Relaxed structures from a DFT study of interstitial H near the interface of amorphous Al2O3 on amorphous InGaZnO4

They can include metastable forms and reference structures, such as a clean host or a free molecule. Learned potentials proposed many of the starting structures, and made any amorphous part.

A periodic cell (Al52Ga20HIn20O158Zn20, net moment 1 μB), relaxed in HSE06:
271
Lattice="11 0 0 0 11 0 0 0 25.6374" pbc="T T T"
O 7.572 9.431 0.169
O 0.25 9.905 0.18
Ga 8.355 3.72 0.284
In 2.564 3.925 0.46
Zn 6.918 0.187 0.657
Zn 3.553 0.525 0.671
O 5.803 7.295 0.739
In 9.4 9.045 1.028
Ga 5.666 5.106 1.086
O 8.985 5.302 1.064
In 10.942 6.106 1.132
In 3.448 7.503 1.084
O 1.334 7.717 1.101
O 5.78 3.15 1.158
O 3.853 5.426 1.156
O 3.051 2.203 1.624
O 9.115 2.654 1.592
Zn 0.022 2.856 1.627
H 5.989 7.581 1.639
O 3.32 9.767 1.564
O 0.397 0.916 1.699
Zn 1.433 9.712 1.799
O 0.96 4.459 2.144
O 5.757 0.242 2.275
O 8.787 10.544 2.433
O 9.653 7.504 2.504
Ga 5.793 2.047 2.575
O 6.377 5.532 2.796
Zn 8.445 5.779 2.938
O 4.366 7.67 3.018
Ga 10.35 0.267 3.063
Ga 2.84 2.013 3.429
In 4.27 9.867 3.45
Zn 8.86 2.836 3.508
O 0.398 9.707 3.47
O 1.114 6.708 3.652
O 7.186 1.991 3.758
O 4.604 2.641 3.879
Ga 1.376 4.864 3.943
Ga 10.77 7.944 3.924
Zn 5.046 4.655 4.012
O 2.885 0.325 4.081
In 7.404 10.883 4.143
O 9.32 4.53 4.242
O 1.625 2.999 4.339
Zn 2.932 7.092 4.257
In 6.014 7.325 4.415
O 6.037 9.372 4.375
O 10.111 1.438 4.452
O 3.243 5.159 4.533
O 7.905 6.862 5.021
Zn 1.61 10.15 5.021
O 3.004 8.813 5.089
Ga 5.67 2.381 5.531
O 6.207 4.161 5.521
O 8.77 10.057 5.499
Zn 0.124 2.984 5.665
O 10.648 8.09 5.715
O 6.542 0.848 5.915
O 0.884 4.932 5.856
In 8.292 4.964 5.972
O 5.01 6.817 6.173
In 2.789 4.056 6.385
In 9.781 0.554 6.47
O 4.105 2.32 6.587
In 8.685 8.219 6.582
Zn 0.303 6.546 6.73
O 0.844 10.744 6.72
O 9.694 2.635 6.987
In 3.83 8.306 6.957
Zn 2.7 0.945 7.131
O 1.469 2.563 7.188
O 4.132 10.398 7.307
Zn 5.65 5.402 7.433
O 9.425 6.296 7.376
O 1.736 7.718 7.623
In 6.367 10.813 7.667
O 7.425 4.457 7.801
O 7.06 8.809 7.797
Ga 0.822 9.332 7.938
O 3.997 4.495 8.01
O 8.437 0.435 8.126
In 8.08 2.563 8.49
O 6.075 1.89 8.637
Ga 4.407 2.722 8.565
O 10.132 9.064 8.657
In 0.248 3.042 8.828
Zn 8.573 5.523 9.02
O 3.319 1.187 9.13
O 4.193 8.343 9.053
Ga 3.881 10.242 9.202
O 5.92 6.124 9.313
O 1.969 9.789 9.375
O 10.955 1.116 9.569
O 9.43 3.787 9.626
Zn 2.266 7.628 9.605
In 6.301 8.155 9.645
O 5.696 10.396 9.794
O 1.694 3.91 10.014
In 9.359 10.913 9.959
Zn 1.652 0.528 10.173
O 8.343 7.059 10.241
Ga 9.997 7.915 10.167
O 4.537 3.439 10.383
Ga 4.711 5.298 10.399
O 0.509 6.951 10.419
Zn 6.135 1.249 10.549
O 8.085 1.489 10.588
O 3.225 6.436 10.789
Ga 2.883 3.025 11.186
O 9.765 9.386 11.327
In 1.248 5.357 11.6
O 2.182 1.435 11.745
In 9.181 2.846 11.702
O 3.387 9.372 11.878
Zn 7.55 6.268 11.971
Ga 4.233 7.53 12.005
O 5.897 8.496 11.979
O 5.45 5.942 12.057
O 10.931 3.74 12.178
O 5.273 1.224 12.251
O 8.127 4.514 12.417
Zn 5.01 10.338 12.416
O 2.86 4.262 12.515
O 10.151 1.159 12.838
Ga 0.974 1.31 13.112
Ga 9.8 8.925 13.118
O 8.306 7.744 13.23
Ga 2.288 9.124 13.354
Zn 4.362 4.901 13.452
O 3.269 7.36 13.537
O 0.555 8.273 13.451
Ga 5.952 2.043 13.707
O 0.643 5.593 13.686
O 7.8 2.199 13.834
Ga 6.696 8.437 13.773
Al 0.004 4.001 13.923
O 1.533 10.77 13.942
O 5.88 3.843 14.041
Al 7.765 4.063 14.081
O 6.264 10.188 14.088
O 1.019 2.637 14.358
O 9.494 9.925 14.609
Al 0.671 6.976 14.675
In 9.31 1.051 14.806
O 9.486 3.888 14.858
O 7.476 5.576 15.064
O 3.114 9.239 15.128
O 5.754 7.61 15.236
Al 3.659 7.516 15.34
O 5.326 1.45 15.387
O 4.142 5.705 15.365
O 10.22 7.23 15.624
Al 1.952 10.447 15.674
Al 6.198 10.934 15.681
Al 5.84 5.688 15.842
O 1.992 6.776 15.781
O 3.081 3.412 15.861
Al 1.401 2.546 16.117
Al 2.496 5.062 16.13
Al 8.66 6.482 16.063
Al 9.84 8.965 16.071
O 7.836 0.304 16.238
O 2.239 1.015 16.316
O 10.531 1.885 16.428
Al 4.607 2.763 16.418
O 0.713 4.275 16.396
O 8.201 8.231 16.383
O 0.474 9.664 16.385
Al 9.848 3.582 16.682
O 5.753 4.099 16.791
O 5.549 9.759 16.81
Al 6.517 8.212 16.936
O 8.082 2.811 17.235
O 8.931 5.143 17.221
O 3.979 7.685 17.3
O 6.648 6.387 17.383
Al 7.288 4.32 17.629
O 2.732 10.177 17.702
Al 7.915 1.161 17.776
Al 4.199 9.329 17.844
O 4.299 1.93 17.928
O 2.606 5.229 17.894
Al 2.639 1.057 18.148
O 1.538 2.541 18.11
Al 0.988 9.578 18.09
Al 2.756 6.896 18.338
O 10.295 3.49 18.528
Al 1.132 4.326 18.488
O 10.19 9.08 18.55
O 1.387 7.952 18.58
O 6.497 0.556 18.653
Al 10.899 1.794 18.703
O 6.733 8.494 18.722
O 9.338 0.814 18.754
O 0.86 0.182 18.863
O 0.11 5.752 18.861
Al 7.208 6.784 19.149
Al 9.463 5.044 19.205
O 7.452 4.742 19.342
O 8.941 6.829 19.343
Al 10.695 7.43 19.267
Al 5.118 1.522 19.464
O 4.558 9.366 19.634
Al 9.501 10.298 19.64
Al 6.39 9.981 19.776
O 3.346 0.894 19.886
O 3.485 6.762 19.946
O 1.872 4.262 20.298
O 5.969 6.405 20.38
O 0.447 1.89 20.485
O 5.957 2.827 20.458
O 8.005 10.176 20.482
Al 0.977 0.175 20.735
Al 4.858 7.784 20.727
Al 6.161 4.64 20.788
O 5.583 0.369 20.877
O 9.766 4.703 20.933
O 2.089 9.742 20.865
Al 3.761 10.488 20.931
Al 2.947 5.477 21.022
O 0.11 7.459 20.992
O 10.445 10.349 21.083
Al 1.318 3.024 21.43
O 6.203 8.807 21.461
O 4.383 4.626 21.691
Al 6.604 1.679 21.784
Al 0.073 5.758 21.781
Al 1.665 8.148 21.759
O 3.635 8.192 22.019
O 1.833 6.273 22.135
Al 7.61 9.635 22.106
O 8.254 2.359 22.22
O 7.176 4.85 22.324
Al 8.877 4.2 22.379
O 1.004 0.425 22.547
O 2.691 2.447 22.473
O 0.457 3.976 22.609
O 3.865 10.937 22.733
Al 4.141 3.35 22.896
Al 10.606 10.223 22.866
O 7.032 0.128 22.989
O 9.056 9.068 22.971
O 5.595 2.354 23.109
O 9.807 5.917 23.068
Al 2.467 0.85 23.295
O 0.748 8.819 23.254
Al 6.613 5.739 23.745
Al 9.324 7.452 23.719
Al 4.139 7.97 23.654
Al 5.366 10.888 23.682
Al 8.672 1.695 23.829
O 5.143 6.593 23.894
O 9.979 0.527 24.148
O 9.316 3.529 24.172
O 7.641 7.132 24.171
O 5.359 9.191 24.215
Al 0.104 3.921 24.296
O 4.072 3.467 24.659
O 2.816 8.072 24.77
O 2.15 0.537 24.956
Al 5.706 2.596 25.004
Al 6.567 8.22 25.043
Al 1.016 8.393 24.994
O 6.701 4.599 25.134
O 5.193 0.801 25.2
O 7.5 1.956 25.159
O 1.002 5.122 25.19
O 10.266 7.645 25.203
O 0.574 2.562 25.311
Al 0.428 0.735 25.46

A periodic cell (Al104Ga40HIn40O316Zn40, charge +1), relaxed in HSE06:
541
Lattice="11 11 0 -11 11 0 0 0 25.6374" pbc="T T T"
Ga -2.712 14.632 0.145
O -3.412 9.438 0.198
O 7.578 9.458 0.232
O 0.279 9.882 0.208
O 0.273 20.922 0.219
Ga -2.691 3.744 0.3
H -2.418 17.101 0.385
In 2.576 3.943 0.479
In 2.609 14.951 0.463
O -5.291 7.187 0.629
Zn 6.885 11.217 0.644
O 5.729 7.176 0.66
Zn -4.143 11.138 0.707
Zn -7.461 11.551 0.666
Zn 3.528 11.554 0.668
In -7.391 7.549 1.045
In -1.579 9.062 1.034
O -2.081 16.413 0.975
In -1.579 20.106 1.048
O -2.021 5.316 1.081
In 3.595 7.506 1.065
O 1.405 7.691 1.112
O -5.174 14.187 1.149
Ga -5.314 16.279 1.068
Ga 5.681 16.302 1.07
O 1.434 18.759 1.111
In -0.043 6.122 1.158
O 5.807 14.22 1.171
In 0.078 17.175 1.237
O 3.841 5.382 1.27
O 3.825 16.415 1.267
O -1.918 2.672 1.615
Zn -0.011 2.881 1.621
O -7.644 9.817 1.576
O 3.344 9.807 1.573
O -7.941 13.21 1.636
O 3.006 13.221 1.632
O -1.91 13.868 1.59
Zn 0.014 13.868 1.556
O 0.396 0.947 1.726
O 0.321 11.944 1.675
Zn 1.465 9.629 1.807
Zn -9.524 9.698 1.82
O 0.925 4.464 2.185
O 0.861 15.462 2.226
O -5.222 11.276 2.34
O 5.808 11.286 2.322
O -1.342 7.528 2.513
O 8.82 10.546 2.501
O -2.215 10.56 2.455
O -1.331 18.501 2.511
Ga -5.183 13.102 2.568
Ga 5.828 13.106 2.569
O -4.609 16.551 2.849
O -4.628 5.561 2.856
Zn -2.563 5.793 2.934
O -6.694 7.707 3.062
O 4.289 7.696 3.074
Ga -0.644 11.276 3.07
Ga 10.377 11.294 3.096
Zn -2.594 16.897 3.064
Ga -8.149 13.022 3.436
Ga 2.851 13.027 3.439
Zn -2.14 2.856 3.524
O 0.407 9.719 3.473
In -6.731 9.876 3.473
In 4.27 9.883 3.454
Zn -2.14 13.879 3.505
O 0.415 20.717 3.485
O 1.068 17.709 3.649
O 1.064 6.708 3.7
O -3.803 13.027 3.775
O 7.177 13.039 3.815
Ga -0.254 7.969 3.945
O -6.387 13.659 3.881
O 4.607 13.658 3.876
Ga -0.238 18.977 3.949
Ga 1.358 4.867 3.968
Zn -5.995 15.672 3.987
Zn 5.001 15.67 3.993
Ga 1.345 15.864 3.989
In -3.618 10.903 4.133
In 7.383 10.903 4.142
O -8.104 11.342 4.117
O 2.893 11.342 4.101
Zn 2.891 18.107 4.24
O -1.698 4.548 4.265
Zn 2.874 7.117 4.27
In -4.983 7.329 4.288
In 5.983 7.335 4.313
O -1.704 15.576 4.252
O 1.65 3.004 4.372
O -4.974 9.386 4.418
O 6.022 9.388 4.404
O 1.659 14.003 4.393
O -0.878 1.452 4.494
O -0.884 12.461 4.453
O 3.22 5.18 4.565
O 3.209 16.18 4.561
O -3.105 6.899 5.002
Zn -9.388 10.178 5.04
Zn 1.607 10.179 5.027
O -3.12 17.892 4.985
O -8.04 8.814 5.115
O 2.972 8.831 5.127
O -2.243 10.073 5.489
O 8.748 10.069 5.515
Ga -5.317 13.404 5.523
Ga 5.689 13.396 5.518
O -4.816 15.194 5.52
O 6.17 15.193 5.532
Zn 0.129 2.962 5.684
O -0.375 8.116 5.736
Zn 0.136 13.953 5.687
O -0.384 19.095 5.732
O 0.86 4.917 5.886
O -4.431 11.883 5.929
O 6.558 11.866 5.939
O 0.853 15.923 5.886
In -2.755 5.005 5.959
In -2.753 15.985 5.972
O -5.947 6.836 6.117
O 5.045 6.843 6.143
In 2.784 4.043 6.382
In 2.785 15.038 6.381
In 9.768 11.541 6.505
In -1.236 11.553 6.469
In -2.348 8.231 6.563
O -6.875 13.325 6.59
O 4.121 13.318 6.588
In -2.349 19.231 6.58
Zn 0.279 6.55 6.722
O -10.18 10.736 6.728
O 0.819 10.747 6.721
Zn 0.274 17.547 6.74
In -7.137 8.295 6.925
In 3.854 8.309 6.945
O -1.275 2.601 7.039
O -1.298 13.617 7.001
Zn -8.271 11.946 7.125
Zn 2.721 11.946 7.141
O 1.487 2.544 7.197
O 1.476 13.55 7.207
O -6.855 10.394 7.285
O 4.14 10.402 7.308
Zn -5.366 5.404 7.391
O -1.608 6.315 7.365
Zn -5.373 16.412 7.41
O -1.624 17.305 7.364
O 1.725 7.712 7.619
O 1.726 18.703 7.612
In -4.633 10.82 7.66
In 6.369 10.822 7.679
O -3.566 4.442 7.79
O -3.939 8.819 7.799
O 7.049 8.811 7.807
O -3.586 15.439 7.795
Ga 0.818 9.328 7.93
Ga 0.819 20.318 7.935
O 3.987 4.497 8.005
O 3.991 15.498 7.998
O -2.56 11.427 8.133
O 8.438 11.421 8.164
In -2.918 13.555 8.5
In 8.089 13.565 8.518
Ga -6.589 13.724 8.57
Ga 4.416 13.725 8.561
O -0.869 20.054 8.649
O -0.866 9.073 8.664
O -4.921 12.89 8.653
O 6.084 12.894 8.65
In 0.246 3.023 8.829
In 0.248 14.033 8.845
Zn -2.435 5.521 9.015
O -6.801 8.33 9.016
O 4.192 8.337 9.037
Zn -2.458 16.516 9.022
O -7.662 12.168 9.115
O 3.332 12.182 9.133
Ga -7.111 10.224 9.18
Ga 3.884 10.233 9.202
O -5.083 6.121 9.28
O 5.914 6.119 9.295
O -9.019 9.775 9.357
O 1.972 9.786 9.36
O -0.026 1.089 9.547
O -1.556 3.799 9.639
Zn 2.252 7.604 9.591
In -4.701 8.146 9.641
O -0.03 12.102 9.559
O -1.575 14.786 9.621
Zn 2.265 18.609 9.581
In 6.29 8.148 9.654
O -5.295 10.38 9.769
O 5.702 10.39 9.786
O 1.667 3.906 10.027
In -1.626 10.913 9.962
In 9.369 10.936 10.007
O 1.691 14.916 10.01
O -2.67 7.067 10.227
Ga -1.011 7.915 10.165
Zn -9.324 11.517 10.154
Zn 1.665 11.516 10.18
O -2.668 18.059 10.231
Ga -1.011 18.91 10.157
Ga 4.699 5.301 10.392
O 0.487 6.932 10.405
O -6.488 14.443 10.38
O 4.532 14.445 10.371
Ga 4.712 16.302 10.383
O 0.497 17.938 10.399
Zn -4.86 12.223 10.553
Zn 6.139 12.248 10.558
O -2.908 12.478 10.585
O 8.091 12.514 10.594
O 3.22 6.439 10.778
O 3.227 17.441 10.772
Ga 2.864 3.035 11.204
Ga 2.882 14.03 11.184
O -1.247 9.386 11.322
O -1.248 20.376 11.319
In 1.19 5.334 11.62
In 1.236 16.356 11.601
O -8.815 12.424 11.727
O 2.177 12.443 11.742
In -1.831 13.829 11.73
In -1.805 2.85 11.75
O -7.613 9.364 11.869
O 3.38 9.379 11.87
O -5.549 5.942 12.037
O 5.446 5.941 12.045
Zn -3.449 6.277 11.979
Ga -6.764 7.528 11.997
Ga 4.222 7.529 11.997
O -5.1 8.496 11.96
O 5.891 8.492 11.956
Zn -3.458 17.271 11.98
O -5.724 12.215 12.247
O 5.257 12.224 12.242
O -0.075 14.729 12.175
O -0.051 3.697 12.27
O -2.881 4.523 12.405
Zn -6.01 10.335 12.442
Zn 4.994 10.339 12.429
O -2.875 15.517 12.411
O 2.845 4.276 12.525
O 2.86 15.273 12.505
O -0.868 1.089 12.795
O -0.844 12.147 12.836
Ga 0.953 1.268 13.074
Ga -1.201 8.938 13.121
Ga 0.978 12.31 13.12
Ga -1.202 19.929 13.119
O -2.696 7.757 13.216
O -2.704 18.754 13.216
Ga -8.714 9.103 13.348
O 0.552 8.29 13.445
Ga 2.289 9.13 13.36
O 0.547 19.257 13.436
Zn 4.36 4.902 13.454
O 3.271 7.368 13.532
Zn 4.358 15.909 13.453
O 3.274 18.348 13.528
O 0.595 5.62 13.659
Ga -5.047 13.04 13.705
Ga 5.941 13.043 13.7
O 0.629 16.588 13.676
Ga -4.304 8.438 13.772
Ga 6.686 8.435 13.771
O -3.194 13.197 13.809
O 7.792 13.185 13.784
O -9.469 10.742 13.925
Al -0.002 14.996 13.924
O 1.545 10.778 13.95
O -5.118 14.84 14.028
O 5.88 14.845 14.029
Al 0.069 3.999 14.058
Al -3.238 4.059 14.068
O -4.745 10.187 14.085
O 6.245 10.184 14.08
Al -3.238 15.068 14.078
O 1.024 2.539 14.346
O 1.021 13.64 14.361
O -1.51 9.933 14.61
O 9.496 9.929 14.608
Al 0.658 6.987 14.669
Al 0.663 17.967 14.673
O -1.546 3.813 14.849
In -1.69 12.057 14.814
In 9.307 12.061 14.794
O -1.522 14.879 14.855
O -3.515 5.578 15.049
O -7.884 9.227 15.119
O 3.112 9.238 15.131
O -3.53 16.582 15.054
O -5.245 7.608 15.227
O 5.75 7.611 15.232
Al -7.338 7.508 15.341
Al 3.652 7.511 15.342
O 4.138 5.701 15.362
O -5.668 12.451 15.386
O 5.317 12.452 15.379
O 4.147 16.701 15.367
O -0.789 7.239 15.624
O -0.789 18.225 15.618
Al -9.05 10.433 15.665
Al 1.956 10.448 15.69
Al -4.804 10.93 15.684
Al 6.183 10.932 15.678
Al -5.151 5.682 15.834
O 1.985 6.773 15.763
Al -5.164 16.69 15.846
O 1.992 17.767 15.767
O 3.089 3.403 15.853
O 3.077 14.413 15.87
Al 1.423 2.524 16.095
O 0.684 4.265 16.125
Al 2.466 5.049 16.102
Al -2.35 6.49 16.07
Al -1.163 8.973 16.076
Al 1.394 13.545 16.126
Al 2.493 16.061 16.14
Al -2.35 17.48 16.07
Al -1.158 19.962 16.065
O -3.167 11.303 16.241
O 7.823 11.315 16.221
O -8.75 11.992 16.321
O 2.239 12.019 16.327
O -2.804 8.243 16.378
O 8.203 8.237 16.378
O 0.47 9.671 16.391
O -0.473 12.887 16.422
Al -6.391 13.758 16.427
Al 4.603 13.76 16.426
O 0.706 15.274 16.403
O 0.476 20.654 16.386
O -0.459 1.869 16.462
Al -1.16 3.572 16.666
Al -1.155 14.581 16.692
O -5.452 9.755 16.808
O 5.536 9.752 16.805
O -5.246 15.1 16.794
O 5.764 15.093 16.782
Al -4.483 8.213 16.939
Al 6.521 8.219 16.936
O -2.06 5.138 17.205
O -2.924 13.798 17.241
O 8.093 13.802 17.245
O -2.076 16.136 17.215
O -7.012 7.678 17.303
O 3.965 7.67 17.302
O -4.333 6.386 17.369
O -4.346 17.395 17.377
Al -3.702 4.311 17.624
Al -3.707 15.311 17.634
O -8.262 10.157 17.711
O 2.726 10.173 17.701
Al 4.189 9.316 17.849
Al -3.088 12.149 17.787
Al 7.907 12.148 17.775
O 2.537 5.211 17.871
Al -6.791 9.322 17.856
O -6.702 12.917 17.934
O 4.302 12.93 17.937
O 2.6 16.231 17.903
O 1.55 2.569 18.072
Al 0.984 9.581 18.1
O 1.529 13.541 18.125
Al 0.993 20.571 18.096
Al -8.36 12.04 18.152
Al 2.639 12.058 18.162
Al 2.739 6.877 18.338
Al 2.767 17.895 18.351
O -0.67 3.506 18.5
O -0.718 14.483 18.544
Al 1.127 15.327 18.504
Al -0.107 1.783 18.634
Al 1.157 4.301 18.623
O 1.383 7.949 18.578
O -0.809 9.077 18.557
O 1.385 18.937 18.568
O -0.802 20.084 18.57
O -4.261 8.488 18.725
O 6.745 8.5 18.718
O -4.504 11.533 18.669
O 6.493 11.537 18.651
O 9.334 11.801 18.747
Al -0.103 12.796 18.736
O -10.124 11.199 18.836
O -1.666 11.809 18.771
O 0.125 5.742 18.889
O 0.857 11.185 18.879
O 0.096 16.742 18.88
Al -3.784 6.775 19.145
Al -3.788 17.79 19.146
Al -1.533 5.042 19.208
Al -1.544 16.032 19.248
O -3.531 4.737 19.332
O -2.049 6.824 19.335
Al -0.297 7.427 19.278
O -3.54 15.738 19.344
Al -0.304 18.425 19.271
O -2.059 17.823 19.358
Al -5.89 12.489 19.47
Al 5.124 12.509 19.473
O 4.555 9.349 19.634
O -6.425 9.362 19.644
Al -1.494 10.29 19.651
Al 9.482 10.294 19.651
Al -4.598 9.969 19.799
Al 6.384 9.972 19.785
O 3.472 6.738 19.947
O -7.624 11.846 19.898
O 3.351 11.882 19.892
O 3.493 17.766 19.96
O 1.884 4.24 20.338
O 1.851 15.272 20.308
O 0.453 1.91 20.446
O -5.025 6.39 20.365
O 5.962 6.403 20.358
O -5.049 13.835 20.421
O -2.981 10.144 20.506
O 7.993 10.176 20.503
O 0.443 12.892 20.517
O 5.992 13.801 20.454
Al -6.129 7.764 20.741
Al 4.853 7.772 20.737
Al -10.043 11.197 20.719
O -8.966 9.748 20.842
Al 0.976 11.175 20.756
Al 6.161 15.62 20.782
Al -4.845 15.65 20.778
O -1.223 4.697 20.938
O 2.083 9.744 20.868
Al 3.764 10.473 20.946
O -5.364 11.371 20.926
O 5.576 11.354 20.884
Al 2.959 5.468 21.048
O 0.122 7.453 21.004
Al -7.272 10.407 20.962
O -1.239 15.678 20.981
Al 2.948 16.472 21.022
O 0.12 18.469 20.988
O -0.55 10.332 21.095
O -0.573 21.38 21.092
Al 1.304 2.997 21.463
O -4.787 8.789 21.472
O 6.2 8.793 21.464
Al 1.312 14.039 21.453
O 4.372 15.565 21.62
O 4.387 4.582 21.655
Al -4.433 12.737 21.735
Al 0.072 5.759 21.799
Al 1.684 8.141 21.768
Al 6.602 12.667 21.809
Al 0.079 16.778 21.809
Al 1.649 19.165 21.759
O 3.626 8.218 22.011
O -7.363 8.318 21.984
Al -3.362 9.558 22.116
Al 7.587 9.638 22.128
O 1.864 17.31 22.139
O 1.838 6.258 22.152
O 8.266 13.343 22.245
O -3.81 4.841 22.301
O -2.769 13.283 22.251
O -3.81 15.824 22.303
Al -2.122 4.187 22.383
Al -2.143 15.113 22.401
O -9.998 11.458 22.533
O -8.303 13.447 22.484
O 2.687 13.434 22.477
O 0.446 3.959 22.631
O 0.996 11.402 22.573
O 0.502 15.023 22.642
O -7.126 10.934 22.75
O 3.867 10.926 22.759
Al -0.372 10.163 22.869
Al 4.138 14.349 22.886
Al -6.855 14.352 22.902
Al -0.4 21.254 22.872
O -1.918 9 22.967
O 9.04 9.105 23.006
O 6.999 11.122 23.008
O -1.191 5.894 23.094
O -3.885 11.062 23.092
O -5.403 13.338 23.114
O 5.606 13.387 23.119
O -1.131 17.027 23.081
O 0.782 8.792 23.274
Al 2.463 11.845 23.305
Al -8.528 11.852 23.295
O 0.734 19.846 23.274
O -5.955 6.474 23.574
O 5.111 6.488 23.624
Al -6.846 7.936 23.605
Al 4.177 7.922 23.631
Al -4.428 5.74 23.7
Al -5.629 10.837 23.7
Al 5.355 10.848 23.722
Al -2.559 12.295 23.742
Al -4.37 16.748 23.712
Al -1.702 7.409 23.766
Al -1.658 18.507 23.753
Al 8.687 12.719 23.864
O -1.072 11.411 24.145
O -1.689 3.53 24.203
O -3.404 7.127 24.182
O -5.613 9.136 24.221
O 5.393 9.14 24.241
O 9.992 11.539 24.179
O -1.704 14.703 24.169
Al 0.094 3.933 24.319
Al 0.074 14.953 24.312
O -3.334 18.113 24.284
O -6.937 14.451 24.667
O 4.059 14.477 24.654
O 2.842 19.073 24.74
O 2.862 8.037 24.767
Al 1.064 8.357 25.006
O -8.857 11.542 24.954
O 2.131 11.545 24.966
Al -5.313 13.601 25.02
Al 5.714 13.653 25.011
Al 1.058 19.416 25.005
O -4.321 4.598 25.099
O -3.5 12.907 25.141
O -4.298 15.596 25.103
O 1.002 5.125 25.217
O -0.724 7.632 25.23
Al -4.433 8.194 25.157
Al 6.567 8.205 25.187
O -5.8 11.779 25.211
O 5.184 11.817 25.215
O 7.495 12.958 25.18
O 0.576 2.574 25.335
O 0.499 13.539 25.268
O 0.992 16.104 25.277
O -0.726 18.662 25.275
Al 0.399 11.718 25.443
Al 0.434 0.752 25.482
